Relaxed surfaces of NiS (P42/m)

Miller indices refer to the conventional cell with roughly a = 6.0 Å, c = 6.2 Å. A slab's termination, or an adsorbate's site, needn't be the most stable one. Unless it was free, the lattice is the bulk crystal's, which may come from another functional.

A (100) slab with H added as an adsorbate (1 H, 32 Ni and 32 S atoms), relaxed in r2SCAN with the first 35 atoms held:
65
Lattice="8.7168 0 0 0.2385 8.7135 0 0 0 26.1376" pbc="T T F"
S 3.196 0.183 5.601
Ni 3.407 1.998 6.637
S 5.498 2.054 6.809
Ni 1.485 0.521 6.862
Ni 3.014 7.244 6.898
S 1.023 6.48 6.971
Ni 5.078 8.674 7.2
S 7.188 4.583 7.311
Ni 0.585 4.311 7.438
S 2.731 3.933 7.462
S 4.851 6.39 7.455
S 0.321 2.111 7.625
S 7.177 8.352 7.556
Ni 5.867 3.257 8.593
Ni 6.785 6.458 8.594
Ni 1.408 7.596 8.736
Ni 2.272 2.212 8.754
Ni 3.483 5.52 8.921
Ni 7.634 1.168 9.024
S 4.185 2.343 9.836
S 8.547 6.696 9.911
S 2.07 0.425 9.979
S 6.532 4.76 10.053
Ni 4.264 0.171 10.228
Ni 8.732 4.53 10.288
S 2.202 4.702 10.582
S 4.211 6.741 10.644
S 6.403 0.36 10.667
S 8.428 2.384 10.72
Ni 3.399 3.235 11.753
Ni 2.371 6.533 11.767
Ni 7.795 7.576 11.78
Ni 1.16 1.137 11.857
Ni 6.584 2.18 11.871
Ni 5.556 5.479 11.885
S 4.705 1.915 12.924
S 0.533 6.363 12.913
S 2.551 8.361 12.986
S 6.767 4.025 13.073
Ni 0.246 4.222 13.28
Ni 4.68 8.501 13.446
S 2.447 3.99 13.576
S 0.423 2.078 13.658
S 6.865 8.189 13.682
S 4.774 6.313 13.904
Ni 5.687 2.793 14.645
Ni 1.263 7.627 14.616
Ni 7.561 1.105 14.753
Ni 2.076 2.402 15.069
Ni 3.037 5.515 15.054
Ni 6.598 6.591 15.141
S 8.575 6.755 15.946
S 7.314 2.714 16.121
Ni 3.533 0.216 16.235
S 1.485 0.661 16.214
S 4.135 2.318 16.152
S 1.629 4.254 16.342
Ni 8.245 4.69 16.372
Ni 5.908 1.156 16.645
H 5.235 4.538 16.723
S 3.428 6.865 16.73
Ni 8.533 8.653 16.837
S 6.217 5.4 17.09
Ni 5.415 7.382 17.235
S 6.88 8.562 18.133

A (100) slab with H added as an adsorbate (1 H, 32 Ni and 32 S atoms), relaxed in r2SCAN with the first 35 atoms held:
65
Lattice="8.7168 0 0 0.2385 8.7135 0 0 0 26.1376" pbc="T T F"
S 3.196 0.183 5.601
Ni 3.407 1.998 6.637
S 5.498 2.054 6.809
Ni 1.485 0.521 6.862
Ni 3.014 7.244 6.898
S 1.023 6.48 6.971
Ni 5.078 8.674 7.2
S 7.188 4.583 7.311
Ni 0.585 4.311 7.438
S 2.731 3.933 7.462
S 4.851 6.39 7.455
S 0.321 2.111 7.625
S 7.177 8.352 7.556
Ni 5.867 3.257 8.593
Ni 6.785 6.458 8.594
Ni 1.408 7.596 8.736
Ni 2.272 2.212 8.754
Ni 3.483 5.52 8.921
Ni 7.634 1.168 9.024
S 4.185 2.343 9.836
S 8.547 6.696 9.911
S 2.07 0.425 9.979
S 6.532 4.76 10.053
Ni 4.264 0.171 10.228
Ni 8.732 4.53 10.288
S 2.202 4.702 10.582
S 4.211 6.741 10.644
S 6.403 0.36 10.667
S 8.428 2.384 10.72
Ni 3.399 3.235 11.753
Ni 2.371 6.533 11.767
Ni 7.795 7.576 11.78
Ni 1.16 1.137 11.857
Ni 6.584 2.18 11.871
Ni 5.556 5.479 11.885
S 0.529 6.317 12.921
S 4.746 1.976 12.989
S 2.541 8.35 12.978
S 6.764 4.013 13.055
Ni 0.244 4.166 13.335
Ni 4.68 8.55 13.419
S 2.445 3.918 13.582
S 0.416 2.005 13.746
S 6.882 8.304 13.665
S 4.752 6.374 13.798
Ni 1.295 7.543 14.624
Ni 5.479 3.205 14.701
Ni 7.533 1.136 14.931
Ni 6.65 6.521 14.884
Ni 2.177 2.186 15.052
Ni 3.102 5.467 15.055
S 8.563 6.645 16.028
S 1.73 0.343 16.102
S 4.125 2.377 16.188
S 6.181 4.806 16.167
S 1.706 4.14 16.293
Ni 8.285 4.452 16.314
Ni 3.833 0.087 16.415
S 7.864 2.276 16.699
Ni 5.91 1.452 16.785
S 3.467 6.695 16.809
Ni 7.47 8.222 16.901
Ni 5.552 6.739 17.026
H 2.122 4.132 17.582
S 5.674 8.545 18.074

A (100) slab (32 Ni and 32 S atoms), relaxed in r2SCAN with the first 35 atoms held:
64
Lattice="8.7168 0 0 0.2385 8.7135 0 0 0 26.1376" pbc="T T F"
S 3.196 0.183 5.601
Ni 3.407 1.998 6.637
S 5.498 2.054 6.809
Ni 1.485 0.521 6.862
Ni 3.014 7.244 6.898
S 1.023 6.48 6.971
Ni 5.078 8.674 7.2
S 7.188 4.583 7.311
Ni 0.585 4.311 7.438
S 2.731 3.933 7.462
S 4.851 6.39 7.455
S 0.321 2.111 7.625
S 7.177 8.352 7.556
Ni 5.867 3.257 8.593
Ni 6.785 6.458 8.594
Ni 1.408 7.596 8.736
Ni 2.272 2.212 8.754
Ni 3.483 5.52 8.921
Ni 7.634 1.168 9.024
S 4.185 2.343 9.836
S 8.547 6.696 9.911
S 2.07 0.425 9.979
S 6.532 4.76 10.053
Ni 4.264 0.171 10.228
Ni 8.732 4.53 10.288
S 2.202 4.702 10.582
S 4.211 6.741 10.644
S 6.403 0.36 10.667
S 8.428 2.384 10.72
Ni 3.399 3.235 11.753
Ni 2.371 6.533 11.767
Ni 7.795 7.576 11.78
Ni 1.16 1.137 11.857
Ni 6.584 2.18 11.871
Ni 5.556 5.479 11.885
S 0.531 6.348 12.907
S 4.715 1.937 12.952
S 2.542 8.36 12.984
S 6.766 4.013 13.09
Ni 0.248 4.205 13.28
Ni 4.67 8.514 13.434
S 2.445 3.972 13.581
S 0.424 2.066 13.673
S 6.857 8.203 13.653
S 4.747 6.323 13.862
Ni 1.26 7.594 14.611
Ni 7.549 1.101 14.742
Ni 5.67 2.817 14.716
Ni 6.593 6.555 15.04
Ni 2.11 2.352 15.065
Ni 3.051 5.476 15.065
S 8.556 6.687 15.92
S 1.537 0.567 16.173
S 4.15 2.214 16.203
S 7.347 2.649 16.16
Ni 3.59 0.115 16.263
S 1.661 4.191 16.339
Ni 8.273 4.638 16.389
Ni 5.958 1.088 16.693
S 6.137 5.209 16.736
S 3.479 6.77 16.775
Ni 8.551 8.597 16.785
Ni 5.505 7.212 17.204
S 6.935 8.407 18.115

A (100) slab with S added as an adsorbate (32 Ni and 33 S atoms), relaxed in r2SCAN with the first 35 atoms held:
65
Lattice="8.7168 0 0 0.2385 8.7135 0 0 0 26.1376" pbc="T T F"
S 3.196 0.183 5.601
Ni 3.407 1.998 6.637
S 5.498 2.054 6.809
Ni 1.485 0.521 6.862
Ni 3.014 7.244 6.898
S 1.023 6.48 6.971
Ni 5.078 8.674 7.2
S 7.188 4.583 7.311
Ni 0.585 4.311 7.438
S 2.731 3.933 7.462
S 4.851 6.39 7.455
S 0.321 2.111 7.625
S 7.177 8.352 7.556
Ni 5.867 3.257 8.593
Ni 6.785 6.458 8.594
Ni 1.408 7.596 8.736
Ni 2.272 2.212 8.754
Ni 3.483 5.52 8.921
Ni 7.634 1.168 9.024
S 4.185 2.343 9.836
S 8.547 6.696 9.911
S 2.07 0.425 9.979
S 6.532 4.76 10.053
Ni 4.264 0.171 10.228
Ni 8.732 4.53 10.288
S 2.202 4.702 10.582
S 4.211 6.741 10.644
S 6.403 0.36 10.667
S 8.428 2.384 10.72
Ni 3.399 3.235 11.753
Ni 2.371 6.533 11.767
Ni 7.795 7.576 11.78
Ni 1.16 1.137 11.857
Ni 6.584 2.18 11.871
Ni 5.556 5.479 11.885
S 0.519 6.308 12.884
S 4.751 1.973 13.006
S 2.558 8.354 12.957
S 6.752 4.019 13.053
Ni 0.227 4.172 13.341
Ni 4.685 8.528 13.433
S 2.424 3.909 13.588
S 0.389 2.017 13.72
S 6.863 8.285 13.682
S 4.785 6.346 13.839
Ni 1.325 7.496 14.545
Ni 5.524 3.183 14.716
Ni 7.424 1.236 14.83
Ni 2.168 2.23 15.037
Ni 3.134 5.364 15.045
Ni 6.668 6.54 14.977
S 8.639 6.625 15.939
S 1.687 0.342 16.037
S 4.339 2.17 16.24
Ni 8.441 4.413 16.283
S 6.286 4.814 16.268
S 1.829 4.054 16.365
Ni 3.995 8.649 16.394
S 7.833 2.16 16.699
S 3.496 6.517 16.826
Ni 8.63 8.684 16.814
Ni 6.02 1.025 17.018
Ni 5.56 6.709 17.303
S 7.167 7.925 18.243
S 5.033 8.531 18.35

A (100) slab (32 Ni and 32 S atoms), relaxed in r2SCAN with the first 35 atoms held:
64
Lattice="8.7168 0 0 0.2385 8.7135 0 0 0 26.1376" pbc="T T F"
S 3.196 0.183 5.601
Ni 3.407 1.998 6.637
S 5.498 2.054 6.809
Ni 1.485 0.521 6.862
Ni 3.014 7.244 6.898
S 1.023 6.48 6.971
Ni 5.078 8.674 7.2
S 7.188 4.583 7.311
Ni 0.585 4.311 7.438
S 2.731 3.933 7.462
S 4.851 6.39 7.455
S 0.321 2.111 7.625
S 7.177 8.352 7.556
Ni 5.867 3.257 8.593
Ni 6.785 6.458 8.594
Ni 1.408 7.596 8.736
Ni 2.272 2.212 8.754
Ni 3.483 5.52 8.921
Ni 7.634 1.168 9.024
S 4.185 2.343 9.836
S 8.547 6.696 9.911
S 2.07 0.425 9.979
S 6.532 4.76 10.053
Ni 4.264 0.171 10.228
Ni 8.732 4.53 10.288
S 2.202 4.702 10.582
S 4.211 6.741 10.644
S 6.403 0.36 10.667
S 8.428 2.384 10.72
Ni 3.399 3.235 11.753
Ni 2.371 6.533 11.767
Ni 7.795 7.576 11.78
Ni 1.16 1.137 11.857
Ni 6.584 2.18 11.871
Ni 5.556 5.479 11.885
S 0.522 6.334 12.921
S 4.736 1.964 12.978
S 6.77 4.013 13.034
S 2.549 8.348 12.976
Ni 0.253 4.195 13.339
Ni 4.687 8.534 13.404
S 2.451 3.954 13.601
S 0.459 2.054 13.713
S 6.87 8.315 13.667
S 4.8 6.368 13.824
Ni 1.309 7.536 14.605
Ni 5.527 3.156 14.676
Ni 7.459 1.287 14.756
Ni 6.682 6.563 14.956
Ni 2.23 2.261 15.06
Ni 3.15 5.424 15.078
S 1.768 0.356 16.072
S 6.3 4.726 16.101
S 8.578 6.733 16.081
S 4.283 2.219 16.219
Ni 8.461 4.427 16.306
S 1.858 4.109 16.389
Ni 4.09 8.682 16.515
S 7.884 2.238 16.615
Ni 8.449 0.169 16.736
Ni 6.082 1.155 16.815
S 3.556 6.558 16.881
Ni 5.622 6.448 17.176
S 5.686 8.327 18.086

A (100) slab with S added as an adsorbate (32 Ni and 33 S atoms), relaxed in r2SCAN with the first 35 atoms held:
65
Lattice="8.7168 0 0 0.2385 8.7135 0 0 0 26.1376" pbc="T T F"
S 3.196 0.183 5.601
Ni 3.407 1.998 6.637
S 5.498 2.054 6.809
Ni 1.485 0.521 6.862
Ni 3.014 7.244 6.898
S 1.023 6.48 6.971
Ni 5.078 8.674 7.2
S 7.188 4.583 7.311
Ni 0.585 4.311 7.438
S 2.731 3.933 7.462
S 4.851 6.39 7.455
S 0.321 2.111 7.625
S 7.177 8.352 7.556
Ni 5.867 3.257 8.593
Ni 6.785 6.458 8.594
Ni 1.408 7.596 8.736
Ni 2.272 2.212 8.754
Ni 3.483 5.52 8.921
Ni 7.634 1.168 9.024
S 4.185 2.343 9.836
S 8.547 6.696 9.911
S 2.07 0.425 9.979
S 6.532 4.76 10.053
Ni 4.264 0.171 10.228
Ni 8.732 4.53 10.288
S 2.202 4.702 10.582
S 4.211 6.741 10.644
S 6.403 0.36 10.667
S 8.428 2.384 10.72
Ni 3.399 3.235 11.753
Ni 2.371 6.533 11.767
Ni 7.795 7.576 11.78
Ni 1.16 1.137 11.857
Ni 6.584 2.18 11.871
Ni 5.556 5.479 11.885
S 2.59 8.353 12.944
S 4.727 1.988 13.009
S 6.787 4.032 12.97
S 0.541 6.367 12.977
Ni 0.252 4.209 13.384
Ni 4.719 8.533 13.424
S 0.343 1.997 13.667
S 2.461 4.013 13.681
S 6.899 8.347 13.681
S 4.896 6.351 13.802
Ni 5.714 3.159 14.646
Ni 1.442 7.629 14.644
Ni 6.852 6.494 14.794
Ni 7.443 1.246 14.951
Ni 1.688 2.599 15.24
Ni 3.458 5.342 15.184
S 2.251 0.413 15.897
S 6.629 4.646 15.997
S 5.456 1.531 16.096
S 8.596 6.7 16.174
Ni 4.498 8.437 16.234
Ni 8.796 4.442 16.285
S 2.258 4.189 16.622
S 8.466 2.241 16.651
Ni 0.323 0.094 16.842
S 4.147 6.483 16.956
Ni 6.313 6.589 17.085
Ni 6.878 1.11 17.624
S 6.428 8.03 18.673
S 8.406 8.668 18.918

A (100) slab (32 Ni and 32 S atoms), relaxed in r2SCAN with the first 35 atoms held:
64
Lattice="8.7168 0 0 0.2385 8.7135 0 0 0 26.1376" pbc="T T F"
S 3.196 0.183 5.601
Ni 3.407 1.998 6.637
S 5.498 2.054 6.809
Ni 1.485 0.521 6.862
Ni 3.014 7.244 6.898
S 1.023 6.48 6.971
Ni 5.078 8.674 7.2
S 7.188 4.583 7.311
Ni 0.585 4.311 7.438
S 2.731 3.933 7.462
S 4.851 6.39 7.455
S 0.321 2.111 7.625
S 7.177 8.352 7.556
Ni 5.867 3.257 8.593
Ni 6.785 6.458 8.594
Ni 1.408 7.596 8.736
Ni 2.272 2.212 8.754
Ni 3.483 5.52 8.921
Ni 7.634 1.168 9.024
S 4.185 2.343 9.836
S 8.547 6.696 9.911
S 2.07 0.425 9.979
S 6.532 4.76 10.053
Ni 4.264 0.171 10.228
Ni 8.732 4.53 10.288
S 2.202 4.702 10.582
S 4.211 6.741 10.644
S 6.403 0.36 10.667
S 8.428 2.384 10.72
Ni 3.399 3.235 11.753
Ni 2.371 6.533 11.767
Ni 7.795 7.576 11.78
Ni 1.16 1.137 11.857
Ni 6.584 2.18 11.871
Ni 5.556 5.479 11.885
S 0.522 6.319 12.889
S 4.749 1.969 13.006
S 2.557 8.358 12.957
S 6.745 4.013 13.076
Ni 0.228 4.183 13.337
Ni 4.687 8.532 13.437
S 2.427 3.937 13.587
S 0.402 2.033 13.713
S 6.867 8.273 13.66
S 4.785 6.348 13.818
Ni 1.315 7.522 14.558
Ni 7.437 1.22 14.789
Ni 5.499 3.149 14.751
Ni 3.109 5.421 15.039
Ni 6.672 6.529 14.962
Ni 2.163 2.268 15.051
S 8.634 6.632 15.934
S 1.689 0.377 16.054
S 4.242 2.122 16.244
Ni 8.412 4.435 16.306
S 6.248 4.843 16.308
Ni 3.994 8.656 16.273
S 1.815 4.105 16.357
S 7.811 2.208 16.628
Ni 6.003 1.006 16.774
S 3.584 6.62 16.776
Ni 8.608 8.664 16.791
Ni 5.618 6.864 17.136
S 6.953 8.169 18.081

A (210) slab with H added as an adsorbate (1 H, 64 Ni and 64 S atoms), relaxed in r2SCAN with the first 65 atoms held:
129
Lattice="12.4949 0 0 0 13.5926 0 0 0 24.8541" pbc="T T F"
S 2.033 6.446 5.92
S 10.462 6.446 5.92
S 4.13 6.48 5.912
S 8.364 6.48 5.912
S 1.558 12.503 6.076
S 10.937 12.503 6.076
S 4.62 12.557 6.192
S 7.875 12.557 6.192
Ni 0 11.114 6.928
Ni 3.109 4.827 6.971
Ni 9.386 4.827 6.971
Ni 3.082 0.157 7.152
Ni 9.413 0.157 7.152
Ni 3.145 11.236 7.155
Ni 9.35 11.236 7.155
Ni 1.725 8.01 7.33
Ni 10.77 8.01 7.33
Ni 4.422 8.016 7.353
Ni 8.073 8.016 7.353
Ni 0 13.453 7.422
Ni 6.247 13.243 7.527
Ni 6.247 2.22 7.885
S 4.781 3.84 7.916
S 7.714 3.84 7.916
Ni 0 2.28 7.992
S 1.467 3.882 7.991
S 11.028 3.882 7.991
S 1.562 10.008 8.093
S 4.635 10.005 8.126
S 7.86 10.005 8.126
S 10.933 10.008 8.093
Ni 6.247 5.368 8.441
S 4.614 0.796 8.509
S 7.881 0.796 8.509
Ni 0 5.416 8.508
S 1.621 0.845 8.571
S 10.874 0.845 8.571
S 1.428 6.906 9.147
S 4.821 6.858 9.102
S 7.674 6.858 9.102
S 11.067 6.906 9.147
Ni 6.247 11.054 9.211
Ni 0 10.967 9.398
Ni 3.128 9.608 9.651
Ni 9.367 9.608 9.651
Ni 3.105 13.06 9.661
Ni 9.39 13.06 9.661
Ni 4.551 2.699 9.803
Ni 7.944 2.699 9.803
Ni 1.703 2.74 9.872
Ni 10.792 2.74 9.872
Ni 3.124 5.881 10.076
Ni 9.37 5.881 10.076
Ni 0 8.048 10.391
Ni 6.247 7.981 10.36
S 4.806 12.048 10.611
S 7.689 12.048 10.611
S 1.44 12.069 10.69
S 11.055 12.069 10.69
S 1.716 4.547 11.121
S 4.523 4.5 11.072
S 7.972 4.5 11.072
S 10.779 4.547 11.121
Ni 6.247 13.58 11.144
Ni 0 0.012 11.21
S 4.53 9.047 11.23
S 7.965 9.047 11.23
S 1.72 9.093 11.281
S 10.775 9.093 11.281
S 1.442 1.543 11.743
S 4.809 1.526 11.67
S 7.686 1.526 11.67
S 11.053 1.543 11.743
Ni 6.247 5.567 11.939
Ni 0 5.61 11.997
Ni 3.122 7.711 12.264
Ni 9.373 7.711 12.264
Ni 4.541 10.855 12.478
Ni 7.954 10.855 12.478
Ni 1.692 10.886 12.555
Ni 10.803 10.886 12.555
Ni 3.143 0.53 12.694
Ni 9.352 0.53 12.694
Ni 3.128 3.985 12.704
Ni 9.367 3.985 12.704
Ni 6.247 2.622 12.975
Ni 0 2.536 13.139
S 4.815 6.697 13.19
S 7.679 6.697 13.19
S 1.432 6.728 13.255
S 11.063 6.728 13.255
Ni 6.247 8.19 13.816
S 4.625 12.747 13.779
S 7.87 12.747 13.779
S 1.631 12.785 13.849
S 10.863 12.785 13.849
Ni 0 8.212 13.919
S 1.624 3.571 14.227
S 10.871 3.571 14.227
S 4.683 3.596 14.264
S 7.812 3.596 14.264
S 1.473 9.732 14.447
S 4.784 9.716 14.352
S 7.711 9.716 14.352
S 11.022 9.732 14.447
Ni 6.247 11.312 14.354
Ni 0 11.353 14.475
Ni 0 0.341 14.827
Ni 6.247 0.127 14.935
Ni 1.931 5.555 14.971
Ni 10.564 5.555 14.971
Ni 4.708 5.607 15.111
Ni 7.787 5.607 15.111
Ni 3.115 2.351 15.209
Ni 9.38 2.351 15.209
Ni 3.166 13.429 15.202
Ni 9.328 13.429 15.202
Ni 6.247 2.452 15.428
Ni 3.17 8.751 15.384
Ni 9.325 8.751 15.384
H 6.247 5.529 15.547
S 1.629 1.028 16.163
S 10.866 1.028 16.163
S 4.688 1.082 16.285
S 7.807 1.082 16.285
S 2.22 7.063 16.428
S 10.275 7.063 16.428
S 4.297 7.204 16.513
S 8.198 7.204 16.513

A (210) slab with H added as an adsorbate (1 H, 64 Ni and 64 S atoms), relaxed in r2SCAN with the first 65 atoms held:
129
Lattice="12.4949 0 0 0 13.5926 0 0 0 24.8541" pbc="T T F"
S 2.033 6.446 5.92
S 10.462 6.446 5.92
S 4.13 6.48 5.912
S 8.364 6.48 5.912
S 1.558 12.503 6.076
S 10.937 12.503 6.076
S 4.62 12.557 6.192
S 7.875 12.557 6.192
Ni 0 11.114 6.928
Ni 3.109 4.827 6.971
Ni 9.386 4.827 6.971
Ni 3.082 0.157 7.152
Ni 9.413 0.157 7.152
Ni 3.145 11.236 7.155
Ni 9.35 11.236 7.155
Ni 1.725 8.01 7.33
Ni 10.77 8.01 7.33
Ni 4.422 8.016 7.353
Ni 8.073 8.016 7.353
Ni 0 13.453 7.422
Ni 6.247 13.243 7.527
Ni 6.247 2.22 7.885
S 4.781 3.84 7.916
S 7.714 3.84 7.916
Ni 0 2.28 7.992
S 1.467 3.882 7.991
S 11.028 3.882 7.991
S 1.562 10.008 8.093
S 4.635 10.005 8.126
S 7.86 10.005 8.126
S 10.933 10.008 8.093
Ni 6.247 5.368 8.441
S 4.614 0.796 8.509
S 7.881 0.796 8.509
Ni 0 5.416 8.508
S 1.621 0.845 8.571
S 10.874 0.845 8.571
S 1.428 6.906 9.147
S 4.821 6.858 9.102
S 7.674 6.858 9.102
S 11.067 6.906 9.147
Ni 6.247 11.054 9.211
Ni 0 10.967 9.398
Ni 3.128 9.608 9.651
Ni 9.367 9.608 9.651
Ni 3.105 13.06 9.661
Ni 9.39 13.06 9.661
Ni 4.551 2.699 9.803
Ni 7.944 2.699 9.803
Ni 1.703 2.74 9.872
Ni 10.792 2.74 9.872
Ni 3.124 5.881 10.076
Ni 9.37 5.881 10.076
Ni 0 8.048 10.391
Ni 6.247 7.981 10.36
S 4.806 12.048 10.611
S 7.689 12.048 10.611
S 1.44 12.069 10.69
S 11.055 12.069 10.69
S 1.716 4.547 11.121
S 4.523 4.5 11.072
S 7.972 4.5 11.072
S 10.779 4.547 11.121
Ni 6.247 13.58 11.144
Ni 0 0.012 11.21
S 4.531 9.042 11.235
S 7.968 9.035 11.238
S 1.727 9.089 11.28
S 10.767 9.086 11.279
S 1.443 1.543 11.744
S 4.813 1.527 11.664
S 7.693 1.519 11.664
S 11.055 1.546 11.747
Ni 6.25 5.532 11.979
Ni 12.491 5.604 11.999
Ni 3.124 7.704 12.277
Ni 9.377 7.708 12.282
Ni 4.545 10.848 12.486
Ni 7.95 10.848 12.481
Ni 1.707 10.891 12.545
Ni 10.804 10.89 12.542
Ni 3.147 0.533 12.691
Ni 9.356 0.53 12.7
Ni 3.119 3.982 12.704
Ni 9.379 4.004 12.692
Ni 6.259 2.625 12.955
Ni 0.006 2.537 13.15
S 1.421 6.728 13.243
S 4.821 6.68 13.216
S 7.676 6.674 13.232
S 11.057 6.708 13.289
Ni 6.251 8.172 13.848
S 4.636 12.742 13.782
S 7.877 12.733 13.78
S 1.647 12.793 13.84
S 10.868 12.786 13.842
Ni 0.006 8.222 13.891
S 1.61 3.588 14.23
S 10.865 3.57 14.212
S 7.834 3.547 14.278
S 4.689 3.578 14.257
S 1.47 9.747 14.422
S 4.78 9.702 14.37
S 7.724 9.699 14.361
S 11.048 9.75 14.417
Ni 6.253 11.301 14.361
Ni 0.011 11.367 14.462
Ni 0.009 0.336 14.826
Ni 6.261 0.124 14.933
Ni 8.123 5.548 14.992
Ni 1.766 5.578 15.013
Ni 4.466 5.57 15.015
Ni 9.415 2.297 15.19
Ni 3.105 2.353 15.197
Ni 10.812 5.52 15.175
Ni 3.175 13.433 15.199
Ni 9.339 13.393 15.209
Ni 6.24 2.462 15.426
Ni 3.126 8.764 15.383
Ni 9.395 8.753 15.353
S 1.634 1.028 16.162
S 10.88 0.997 16.171
S 4.696 1.081 16.277
S 7.816 1.074 16.275
H 10.816 4.764 16.413
S 2.069 7.129 16.442
S 4.166 7.125 16.427
S 8.366 7.125 16.393
S 10.442 7.181 16.504

A (210) slab with S added as an adsorbate (64 Ni and 65 S atoms), relaxed in r2SCAN with the first 65 atoms held:
129
Lattice="12.4949 0 0 0 13.5926 0 0 0 24.8541" pbc="T T F"
S 2.033 6.446 5.92
S 10.462 6.446 5.92
S 4.13 6.48 5.912
S 8.364 6.48 5.912
S 1.558 12.503 6.076
S 10.937 12.503 6.076
S 4.62 12.557 6.192
S 7.875 12.557 6.192
Ni 0 11.114 6.928
Ni 3.109 4.827 6.971
Ni 9.386 4.827 6.971
Ni 3.082 0.157 7.152
Ni 9.413 0.157 7.152
Ni 3.145 11.236 7.155
Ni 9.35 11.236 7.155
Ni 1.725 8.01 7.33
Ni 10.77 8.01 7.33
Ni 4.422 8.016 7.353
Ni 8.073 8.016 7.353
Ni 0 13.453 7.422
Ni 6.247 13.243 7.527
Ni 6.247 2.22 7.885
S 4.781 3.84 7.916
S 7.714 3.84 7.916
Ni 0 2.28 7.992
S 1.467 3.882 7.991
S 11.028 3.882 7.991
S 1.562 10.008 8.093
S 4.635 10.005 8.126
S 7.86 10.005 8.126
S 10.933 10.008 8.093
Ni 6.247 5.368 8.441
S 4.614 0.796 8.509
S 7.881 0.796 8.509
Ni 0 5.416 8.508
S 1.621 0.845 8.571
S 10.874 0.845 8.571
S 1.428 6.906 9.147
S 4.821 6.858 9.102
S 7.674 6.858 9.102
S 11.067 6.906 9.147
Ni 6.247 11.054 9.211
Ni 0 10.967 9.398
Ni 3.128 9.608 9.651
Ni 9.367 9.608 9.651
Ni 3.105 13.06 9.661
Ni 9.39 13.06 9.661
Ni 4.551 2.699 9.803
Ni 7.944 2.699 9.803
Ni 1.703 2.74 9.872
Ni 10.792 2.74 9.872
Ni 3.124 5.881 10.076
Ni 9.37 5.881 10.076
Ni 0 8.048 10.391
Ni 6.247 7.981 10.36
S 4.806 12.048 10.611
S 7.689 12.048 10.611
S 1.44 12.069 10.69
S 11.055 12.069 10.69
S 1.716 4.547 11.121
S 4.523 4.5 11.072
S 7.972 4.5 11.072
S 10.779 4.547 11.121
Ni 6.247 13.58 11.144
Ni 0 0.012 11.21
S 4.525 9.04 11.236
S 7.97 9.04 11.236
S 1.725 9.082 11.288
S 10.77 9.082 11.288
S 1.441 1.539 11.741
S 4.806 1.515 11.678
S 7.689 1.515 11.678
S 11.054 1.539 11.741
Ni 6.247 5.549 11.976
Ni 0 5.589 12.026
Ni 3.121 7.702 12.285
Ni 9.374 7.702 12.285
Ni 4.551 10.86 12.469
Ni 7.944 10.86 12.469
Ni 1.684 10.882 12.553
Ni 10.811 10.882 12.553
Ni 3.132 0.516 12.696
Ni 9.363 0.516 12.696
Ni 3.121 3.995 12.685
Ni 9.374 3.995 12.685
Ni 6.247 2.55 13.045
Ni 0 2.529 13.136
S 4.804 6.668 13.241
S 7.691 6.668 13.241
S 1.433 6.712 13.285
S 11.062 6.712 13.285
Ni 6.247 8.181 13.824
S 4.629 12.763 13.79
S 7.866 12.763 13.79
Ni 0 8.199 13.935
S 1.623 12.77 13.852
S 10.872 12.77 13.852
S 1.637 3.538 14.229
S 10.858 3.538 14.229
S 4.643 3.558 14.193
S 7.852 3.558 14.193
S 4.801 9.728 14.334
S 7.694 9.728 14.334
S 1.479 9.723 14.45
S 11.016 9.723 14.45
Ni 6.247 11.344 14.357
Ni 0 11.339 14.488
Ni 0 0.333 14.831
Ni 6.247 0.233 14.923
Ni 2.038 5.516 14.946
Ni 10.456 5.516 14.946
Ni 3.131 2.318 15.227
Ni 9.364 2.318 15.227
Ni 4.863 5.526 15.16
Ni 7.632 5.526 15.16
Ni 3.157 13.408 15.213
Ni 9.338 13.408 15.213
Ni 3.204 8.753 15.364
Ni 9.291 8.753 15.364
Ni 6.247 2.544 15.664
S 1.627 1.011 16.178
S 10.868 1.011 16.178
S 4.669 1.05 16.293
S 7.826 1.05 16.293
S 2.324 7.032 16.387
S 10.171 7.032 16.387
S 4.38 7.239 16.474
S 8.115 7.239 16.474
S 6.247 4.579 16.612
